Relaxed structures from a DFT study of Sn on Si's site at the perfect screw dislocation in Si (Fd-3m)

They can include metastable forms and reference structures, such as a clean host or a free molecule. Learned potentials proposed many of the starting structures, and made any amorphous part.

The defect in the dipole's cell (Si575Sn, charge +2), relaxed in r2SCAN:
576
Lattice="20.3435 -18.8596 1.9249 19.8426 18.8596 -1.9245 0 0 15.3992" pbc="T T T"
Si 28.891 9.816 -0.954
Si 13.285 8.961 -0.694
Si 26.654 9.081 -0.736
Si 13.277 6.605 -0.627
Si 15.504 9.767 -0.556
Si 24.412 13.011 -0.578
Si 17.762 5.875 -0.465
Si 24.439 5.93 -0.535
Si 19.98 6.68 -0.454
Si 19.973 9.039 -0.498
Si 22.194 9.844 -0.54
Si 15.507 12.126 -0.524
Si 22.19 12.204 -0.488
Si 17.724 12.93 -0.449
Si 17.788 3.518 -0.322
Si 17.708 15.287 -0.313
Si 19.916 16.104 -0.293
Si 13.565 -0.452 0.047
Si 15.729 0.361 -0.029
Si 39.06 0.384 0.012
Si 19.853 18.457 -0.04
Si 5.596 0.443 0.08
Si 28.79 0.527 0.303
Si 24.607 -3.51 0.368
Si 13.498 -2.812 0.361
Si 5.486 2.788 0.36
Si 34.524 3.467 0.397
Si 26.81 -2.7 0.485
Si 32.305 2.645 0.523
Si 11.314 -3.701 0.645
Si 7.716 3.512 0.609
Si 11.304 -6.02 0.721
Si 7.709 5.886 0.703
Si 29.143 -6.674 0.826
Si 30.017 6.671 0.85
Si 30.021 9.03 0.924
Si 9.052 -6.685 1.044
Si 9.924 6.653 1.049
Si 9.926 9.017 0.965
Si 31.43 -3.59 1.129
Si 31.374 -5.942 1.156
Si 27.748 3.7 1.239
Si 27.761 6.016 1.166
Si 12.161 9.759 1.19
Si 25.545 9.852 1.238
Si 12.2 2.677 1.348
Si 14.408 5.84 1.342
Si 25.544 12.216 1.299
Si 6.763 -2.662 1.377
Si 16.629 6.64 1.436
Si 23.324 6.707 1.402
Si 16.626 8.999 1.385
Si 23.318 9.066 1.369
Si 18.846 9.803 1.427
Si 14.385 12.907 1.391
Si 4.546 -3.484 1.499
Si 33.616 -2.809 1.508
Si 25.567 2.799 1.527
Si 14.42 3.481 1.491
Si 21.104 5.904 1.477
Si 18.84 12.16 1.471
Si 21.057 12.967 1.459
Si 10.28 -0.549 1.603
Si 18.914 2.735 1.635
Si 21.126 3.545 1.614
Si 21.033 15.323 1.604
Si 33.465 -0.464 1.824
Si 25.499 0.439 1.842
Si 23.335 -0.379 1.914
Si 2.197 0.418 1.907
Si 12.399 0.353 1.883
Si 18.985 0.383 1.904
Si 35.693 0.354 1.918
Si 16.778 -0.431 1.953
Si 6.674 -0.337 2.027
Si 19.159 -16.123 2.188
Si 21.368 -15.308 2.205
Si 21.274 -3.537 2.205
Si 16.826 -2.786 2.187
Si 23.482 -2.722 2.249
Si 21.346 -12.953 2.338
Si 19.087 -6.699 2.341
Si 14.614 -3.588 2.291
Si 35.658 2.702 2.274
Si 4.361 3.576 2.286
Si 16.881 -12.222 2.38
Si 23.562 -12.153 2.411
Si 16.874 -9.861 2.431
Si 23.557 -9.797 2.442
Si 19.095 -9.058 2.387
Si 14.628 -5.944 2.424
Si 21.305 -5.894 2.35
Si 14.658 -13.027 2.473
Si 25.772 -6.65 2.507
Si 27.879 -3.539 2.507
Si 10.15 -2.772 2.512
Si 12.413 -9.09 2.627
Si 25.774 -8.998 2.578
Si 12.413 -6.742 2.633
Si 31.155 3.482 2.568
Si 27.999 -5.886 2.685
Si 8.81 2.869 2.655
Si 31.153 5.847 2.701
Si 28.79 0.6 2.837
Si 8.707 0.564 2.931
Si 28.893 9.829 2.902
Si 7.933 -5.866 3.035
Si 11.057 5.848 3.04
Si 32.512 -6.749 3.105
Si 28.893 2.901 3.086
Si 26.662 9.075 3.143
Si 7.944 -3.497 3.155
Sn 30.239 -2.74 3.207
Si 11.057 3.482 3.183
Si 13.282 6.629 3.227
Si 26.663 6.718 3.157
Si 13.278 8.991 3.162
Si 24.44 5.933 3.325
Si 19.971 9.032 3.349
Si 15.504 9.775 3.295
Si 22.191 9.837 3.308
Si 15.5 12.133 3.328
Si 24.408 13.001 3.261
Si 34.715 -3.597 3.447
Si 17.756 5.866 3.382
Si 19.975 6.673 3.392
Si 22.188 12.196 3.359
Si 17.718 12.937 3.403
Si 36.927 -2.788 3.549
Si 3.396 -2.716 3.479
Si 15.561 2.695 3.47
Si 17.777 3.508 3.524
Si 24.457 3.577 3.453
Si 17.698 15.296 3.54
Si 22.247 2.768 3.559
Si 19.908 16.108 3.56
Si 26.764 -0.339 3.712
Si 3.242 -0.376 3.823
Si 36.874 -0.433 3.792
Si 15.6 0.353 3.829
Si 22.29 0.416 3.83
Si 39.08 0.384 3.837
Si 19.833 18.459 3.834
Si 13.375 -0.459 3.929
Si 20.1 -0.401 3.856
Si 5.405 0.438 3.898
Si 32.519 0.387 3.883
Si 22.495 -16.091 4.106
Si 18.031 -15.347 4.144
Si 17.948 -3.568 4.125
Si 20.158 -2.755 4.104
Si 24.615 -3.482 4.246
Si 13.484 -2.804 4.21
Si 5.472 2.797 4.212
Si 18.008 -12.988 4.285
Si 24.688 -12.929 4.338
Si 20.227 -12.181 4.273
Si 20.22 -9.821 4.314
Si 15.753 -6.725 4.336
Si 22.437 -6.656 4.299
Si 17.971 -5.925 4.261
Si 26.829 -2.668 4.348
Si 30.373 -0.375 4.252
Si 34.535 3.505 4.258
Si 13.541 -12.241 4.442
Si 15.757 -9.084 4.371
Si 22.442 -9.017 4.354
Si 24.658 -5.847 4.392
Si 32.321 2.705 4.403
Si 26.91 -12.147 4.508
Si 13.538 -9.888 4.507
Si 26.91 -9.793 4.518
Si 11.253 -3.526 4.459
Si 7.656 3.686 4.496
Si 11.264 -5.901 4.557
Si 7.669 6.004 4.569
Si 29.146 -6.677 4.683
Si 30.022 6.652 4.693
Si 29.14 -9.038 4.761
Si 9.93 9.025 4.817
Si 30.018 9.015 4.768
Si 9.048 -6.668 4.902
Si 9.92 6.667 4.894
Si 31.41 -6.049 5.035
Si 27.803 5.891 5.039
Si 27.811 3.518 5.14
Si 12.165 9.756 5.075
Si 25.531 9.874 5.085
Si 31.499 -3.746 5.216
Si 6.772 -2.694 5.197
Si 12.209 2.646 5.224
Si 14.407 5.827 5.188
Si 16.627 8.995 5.232
Si 23.313 9.067 5.219
Si 25.53 12.228 5.151
Si 4.552 -3.501 5.336
Si 14.428 3.464 5.344
Si 21.097 5.907 5.326
Si 16.629 6.635 5.286
Si 23.315 6.708 5.253
Si 18.848 9.801 5.275
Si 18.845 12.161 5.317
Si 14.387 12.906 5.253
Si 21.064 12.97 5.307
Si 33.646 -2.813 5.407
Si 25.581 2.787 5.38
Si 21.043 15.329 5.448
Si 8.687 0.532 5.451
Si 18.906 2.736 5.48
Si 21.117 3.55 5.46
Si 6.569 -0.371 5.731
Si 33.668 -0.449 5.713
Si 18.965 0.382 5.729
Si 25.689 0.441 5.661
Si 16.776 -0.436 5.755
Si 23.463 -0.371 5.758
Si 2.195 0.416 5.806
Si 35.833 0.362 5.778
Si 12.294 0.322 5.876
Si 19.167 -16.124 6.033
Si 16.819 -2.787 6.027
Si 21.377 -15.313 6.051
Si 14.609 -3.594 6.135
Si 21.279 -3.527 6.064
Si 23.489 -2.714 6.119
Si 35.68 2.705 6.117
Si 4.357 3.577 6.142
Si 21.355 -12.955 6.187
Si 16.889 -12.205 6.233
Si 19.101 -9.048 6.24
Si 19.093 -6.69 6.195
Si 21.311 -5.885 6.203
Si 14.67 -13.002 6.334
Si 23.573 -12.152 6.26
Si 16.881 -9.848 6.283
Si 23.567 -9.794 6.29
Si 14.627 -5.95 6.265
Si 12.407 -9.09 6.45
Si 25.793 -9.01 6.421
Si 12.404 -6.732 6.435
Si 25.788 -6.647 6.352
Si 28.017 -3.498 6.383
Si 8.818 2.754 6.362
Si 31.133 3.484 6.445
Si 28.014 -5.863 6.54
Si 10.16 -2.883 6.504
Si 31.138 5.852 6.562
Si 30.373 -0.558 6.719
Si 28.89 9.815 6.746
Si 10.261 -0.577 6.781
Si 7.917 -5.862 6.893
Si 11.04 5.841 6.882
Si 32.512 -6.755 7.014
Si 7.913 -3.496 7.032
Si 30.261 -2.874 6.956
Si 11.025 3.475 7.004
Si 26.653 6.73 6.961
Si 13.289 8.949 7.01
Si 26.654 9.078 6.966
Si 28.921 2.759 7.083
Si 13.279 6.596 7.075
Si 15.506 9.764 7.145
Si 24.413 13.011 7.121
Si 17.762 5.874 7.234
Si 24.439 5.928 7.166
Si 19.98 6.679 7.245
Si 19.974 9.038 7.201
Si 22.195 9.843 7.159
Si 15.508 12.123 7.178
Si 22.191 12.204 7.211
Si 34.743 -3.597 7.324
Si 3.416 -2.718 7.32
Si 15.578 2.702 7.328
Si 24.451 3.571 7.298
Si 17.726 12.929 7.252
Si 36.943 -2.785 7.421
Si 22.238 2.768 7.4
Si 17.788 3.518 7.377
Si 17.719 15.286 7.393
Si 19.924 16.105 7.409
Si 32.412 0.331 7.594
Si 22.286 0.414 7.634
Si 13.564 -0.453 7.746
Si 3.372 -0.374 7.68
Si 20.079 -0.401 7.682
Si 26.67 -0.37 7.705
Si 36.88 -0.433 7.692
Si 15.729 0.36 7.67
Si 39.066 0.387 7.713
Si 19.856 18.458 7.66
Si 5.595 0.443 7.778
Si 22.49 -16.089 7.966
Si 18.045 -15.338 7.991
Si 17.935 -3.563 7.974
Si 20.145 -2.753 7.952
Si 28.781 0.543 8.017
Si 18.017 -12.982 8.133
Si 20.234 -12.177 8.119
Si 22.439 -6.659 8.148
Si 17.963 -5.921 8.11
Si 24.646 -3.501 8.088
Si 13.496 -2.813 8.06
Si 5.485 2.788 8.059
Si 34.531 3.473 8.098
Si 24.69 -12.926 8.197
Si 20.225 -9.82 8.161
Si 15.751 -9.082 8.223
Si 22.445 -9.017 8.201
Si 15.743 -6.723 8.188
Si 24.661 -5.859 8.239
Si 26.87 -2.697 8.221
Si 32.313 2.655 8.227
Si 13.528 -12.229 8.296
Si 11.312 -3.702 8.344
Si 7.716 3.511 8.308
Si 26.905 -12.126 8.405
Si 13.523 -9.864 8.356
Si 26.91 -9.775 8.394
Si 11.304 -6.021 8.421
Si 7.709 5.885 8.402
Si 29.149 -6.668 8.53
Si 29.146 -9.032 8.614
Si 30.017 6.671 8.551
Si 30.02 9.029 8.624
Si 9.052 -6.686 8.744
Si 9.924 6.651 8.747
Si 9.927 9.014 8.664
Si 31.364 -5.901 8.879
Si 27.756 3.689 8.949
Si 27.764 6.008 8.872
Si 12.163 9.754 8.886
Si 25.545 9.852 8.938
Si 31.357 -3.522 8.985
Si 12.199 2.675 9.047
Si 14.411 5.832 9.041
Si 25.544 12.216 8.999
Si 6.764 -2.662 9.075
Si 16.63 6.638 9.136
Si 23.323 6.707 9.101
Si 16.629 8.996 9.084
Si 23.318 9.066 9.068
Si 18.848 9.801 9.126
Si 14.383 12.907 9.09
Si 4.548 -3.485 9.197
Si 33.592 -2.804 9.234
Si 25.57 2.795 9.227
Si 14.421 3.476 9.191
Si 21.104 5.904 9.177
Si 18.843 12.159 9.17
Si 21.059 12.967 9.159
Si 10.28 -0.55 9.302
Si 18.913 2.736 9.334
Si 21.125 3.546 9.313
Si 21.042 15.322 9.303
Si 33.489 -0.46 9.531
Si 25.501 0.434 9.54
Si 23.336 -0.379 9.614
Si 2.199 0.419 9.606
Si 12.399 0.352 9.582
Si 18.983 0.384 9.603
Si 35.709 0.359 9.62
Si 16.776 -0.431 9.652
Si 6.674 -0.338 9.726
Si 19.162 -16.119 9.889
Si 21.371 -15.304 9.905
Si 21.278 -3.537 9.904
Si 16.821 -2.786 9.886
Si 23.489 -2.722 9.949
Si 21.35 -12.947 10.038
Si 19.088 -6.698 10.04
Si 21.306 -5.893 10.049
Si 14.611 -3.588 9.991
Si 35.66 2.703 9.975
Si 4.362 3.577 9.986
Si 16.884 -12.219 10.08
Si 23.568 -12.144 10.111
Si 16.876 -9.859 10.131
Si 23.568 -9.786 10.141
Si 19.097 -9.056 10.086
Si 14.627 -5.945 10.124
Si 14.661 -13.023 10.173
Si 25.793 -6.624 10.208
Si 10.15 -2.773 10.211
Si 12.413 -9.091 10.328
Si 25.787 -8.98 10.277
Si 12.413 -6.742 10.333
Si 28.044 -3.493 10.267
Si 31.157 3.483 10.267
Si 28.03 -5.86 10.395
Si 8.81 2.868 10.354
Si 31.153 5.848 10.403
Si 28.8 0.568 10.523
Si 8.707 0.563 10.631
Si 28.893 9.829 10.602
Si 7.933 -5.866 10.734
Si 11.057 5.846 10.738
Si 32.512 -6.755 10.799
Si 28.907 2.874 10.794
Si 26.662 9.075 10.843
Si 7.943 -3.497 10.854
Si 30.25 -2.766 10.916
Si 11.057 3.481 10.882
Si 13.284 6.623 10.924
Si 26.663 6.717 10.858
Si 13.283 8.982 10.854
Si 24.44 5.933 11.024
Si 19.971 9.032 11.049
Si 15.506 9.773 10.993
Si 22.192 9.837 11.007
Si 15.503 12.131 11.025
Si 24.409 13.002 10.96
Si 34.721 -3.595 11.149
Si 17.756 5.866 11.082
Si 19.975 6.673 11.092
Si 22.189 12.196 11.059
Si 17.721 12.936 11.101
Si 3.403 -2.715 11.178
Si 15.561 2.694 11.172
Si 17.776 3.508 11.224
Si 24.457 3.577 11.151
Si 17.711 15.295 11.234
Si 36.933 -2.788 11.25
Si 22.246 2.769 11.258
Si 19.917 16.108 11.257
Si 26.767 -0.338 11.414
Si 3.243 -0.375 11.523
Si 36.882 -0.434 11.493
Si 15.6 0.352 11.53
Si 22.289 0.417 11.528
Si 39.085 0.384 11.538
Si 19.835 18.458 11.535
Si 13.374 -0.459 11.629
Si 20.099 -0.401 11.554
Si 5.407 0.439 11.597
Si 32.502 0.354 11.571
Si 22.496 -16.091 11.805
Si 18.033 -15.345 11.845
Si 17.944 -3.569 11.822
Si 20.152 -2.755 11.797
Si 30.38 -0.547 11.84
Si 24.635 -3.485 11.932
Si 13.483 -2.804 11.91
Si 5.472 2.797 11.911
Si 18.009 -12.987 11.985
Si 24.688 -12.929 12.037
Si 20.228 -12.179 11.972
Si 20.222 -9.82 12.013
Si 15.752 -6.726 12.036
Si 22.439 -6.655 11.997
Si 17.97 -5.925 11.959
Si 26.855 -2.667 12.046
Si 34.52 3.485 11.959
Si 13.54 -12.243 12.143
Si 15.756 -9.085 12.071
Si 22.444 -9.016 12.053
Si 24.661 -5.848 12.091
Si 32.299 2.678 12.102
Si 26.91 -12.147 12.207
Si 13.538 -9.889 12.207
Si 26.911 -9.793 12.217
Si 11.252 -3.526 12.159
Si 7.656 3.686 12.195
Si 11.263 -5.901 12.257
Si 7.668 6.004 12.267
Si 29.15 -6.687 12.381
Si 30.021 6.652 12.393
Si 29.141 -9.045 12.461
Si 9.93 9.021 12.515
Si 30.018 9.016 12.468
Si 9.048 -6.667 12.602
Si 9.92 6.664 12.593
Si 31.403 -6.029 12.709
Si 27.804 5.887 12.738
Si 31.421 -3.709 12.757
Si 27.814 3.512 12.838
Si 12.165 9.755 12.755
Si 25.53 9.876 12.784
Si 6.774 -2.694 12.897
Si 12.209 2.647 12.925
Si 14.407 5.828 12.889
Si 16.627 8.996 12.932
Si 23.313 9.068 12.919
Si 25.53 12.23 12.851
Si 14.388 12.906 12.946
Si 4.554 -3.5 13.037
Si 14.428 3.465 13.045
Si 21.096 5.907 13.026
Si 16.629 6.635 12.986
Si 23.314 6.709 12.952
Si 18.848 9.801 12.975
Si 18.845 12.161 13.017
Si 21.064 12.971 13.006
Si 33.605 -2.817 13.077
Si 25.581 2.789 13.078
Si 21.044 15.329 13.149
Si 8.688 0.533 13.151
Si 18.905 2.736 13.18
Si 21.116 3.55 13.159
Si 33.665 -0.459 13.403
Si 6.57 -0.37 13.432
Si 18.964 0.383 13.429
Si 25.687 0.445 13.359
Si 16.775 -0.435 13.456
Si 23.461 -0.371 13.455
Si 2.197 0.416 13.506
Si 35.829 0.357 13.474
Si 12.295 0.323 13.576
Si 19.167 -16.124 13.733
Si 16.819 -2.787 13.726
Si 21.377 -15.314 13.751
Si 14.609 -3.594 13.835
Si 21.274 -3.53 13.752
Si 23.483 -2.716 13.795
Si 35.676 2.698 13.817
Si 4.358 3.575 13.841
Si 21.354 -12.956 13.886
Si 16.883 -12.214 13.933
Si 19.098 -9.052 13.938
Si 19.09 -6.694 13.893
Si 21.308 -5.888 13.9
Si 14.662 -13.017 14.033
Si 23.573 -12.154 13.96
Si 16.877 -9.855 13.982
Si 23.565 -9.797 13.99
Si 14.628 -5.95 13.965
Si 12.407 -9.09 14.15
Si 25.792 -9.015 14.121
Si 12.404 -6.732 14.135
Si 25.785 -6.653 14.051
Si 28.005 -3.507 14.082
Si 8.819 2.756 14.062
Si 31.125 3.48 14.143
Si 28.009 -5.872 14.234
Si 10.161 -2.882 14.204
Si 31.135 5.849 14.26
Si 30.362 -0.581 14.362
Si 10.261 -0.577 14.481
Si 7.917 -5.861 14.593
Si 30.26 -2.893 14.578
Si 11.04 5.843 14.582
Si 32.516 -6.758 14.683
Si 7.914 -3.496 14.733
Si 11.026 3.476 14.704
Si 26.651 6.735 14.656
Si 28.917 2.752 14.784
Si 34.741 -3.596 14.99
Si 3.417 -2.718 15.021
Si 15.578 2.703 15.029
Si 24.45 3.573 14.996
Si 36.942 -2.786 15.101
Si 22.238 2.769 15.098
Si 32.394 0.318 15.272
Si 22.286 0.414 15.332
Si 3.373 -0.374 15.381
Si 20.079 -0.401 15.381
Si 26.664 -0.364 15.405
Si 36.873 -0.437 15.39
Si 20.148 -2.754 15.647
Si 22.49 -16.09 15.666
Si 18.041 -15.341 15.69
Si 17.938 -3.564 15.672
Si 18.013 -12.986 15.832
Si 20.23 -12.181 15.818
Si 22.432 -6.665 15.846
Si 17.963 -5.922 15.809
Si 24.689 -12.929 15.896
Si 20.221 -9.824 15.86
Si 15.75 -9.083 15.922
Si 22.44 -9.023 15.9
Si 15.744 -6.724 15.887
Si 24.651 -5.868 15.935
Si 13.525 -12.232 15.995
Si 26.904 -12.129 16.104
Si 13.523 -9.867 16.055
Si 26.907 -9.78 16.094
Si 29.143 -9.037 16.312
